Relaxed crystal structures

CaMgPd2 (Fm-3m), relaxed in r2SCAN:
{"group": "Fm-3m", "cell": {"a": 6.68}, "sites": [["Ca", "4a", 0, 0, 0], ["Mg", "4b", 0.5, 0.5, 0.5], ["Pd", "8c", 0.25, 0.25, 0.25]]}

SrCaPd2 (Fm-3m), relaxed in r2SCAN:
{"group": "Fm-3m", "cell": {"a": 7.219}, "sites": [["Ca", "4a", 0, 0, 0], ["Sr", "4b", 0.5, 0.5, 0.5], ["Pd", "8c", 0.25, 0.25, 0.25]]}

CaPd2Sn (Fm-3m), relaxed in PBE:
{"group": "Fm-3m", "cell": {"a": 6.784}, "sites": [["Ca", "4a", 0, 0, 0], ["Sn", "4b", 0.5, 0.5, 0.5], ["Pd", "8c", 0.25, 0.25, 0.25]]}

CaPd2In (Fm-3m), relaxed in PBE:
{"group": "Fm-3m", "cell": {"a": 6.794}, "sites": [["Ca", "4a", 0, 0, 0], ["In", "4b", 0.5, 0.5, 0.5], ["Pd", "8c", 0.25, 0.25, 0.25]]}

CaPd4In3 (Im-3m), relaxed in PBE:
{"group": "Im-3m", "cell": {"a": 6.695}, "sites": [["Ca", "2a", 0, 0, 0], ["In", "6b", 0, 0.5, 0.5], ["Pd", "8c", 0.25, 0.25, 0.25]]}

CaPd2Ga2 (I4/mmm), relaxed in PBE:
{"group": "I4/mmm", "cell": {"a": 4.263, "c": 10.602}, "sites": [["Ca", "2a", 0, 0, 0], ["Pd", "4d", 0, 0.5, 0.25], ["Ga", "4e", 0, 0, 0.3787]]}

CaPd2Al3 (P6/mmm), relaxed in PBE:
{"group": "P6/mmm", "cell": {"a": 5.497, "c": 4.185}, "sites": [["Ca", "1a", 0, 0, 0], ["Pd", "2c", "1/3", "2/3", 0], ["Al", "3g", 0.5, 0, 0.5]]}

CaYPd2 (Fm-3m), relaxed in r2SCAN:
{"group": "Fm-3m", "cell": {"a": 6.983}, "sites": [["Ca", "4a", 0, 0, 0], ["Y", "4b", 0.5, 0.5, 0.5], ["Pd", "8c", 0.25, 0.25, 0.25]]}
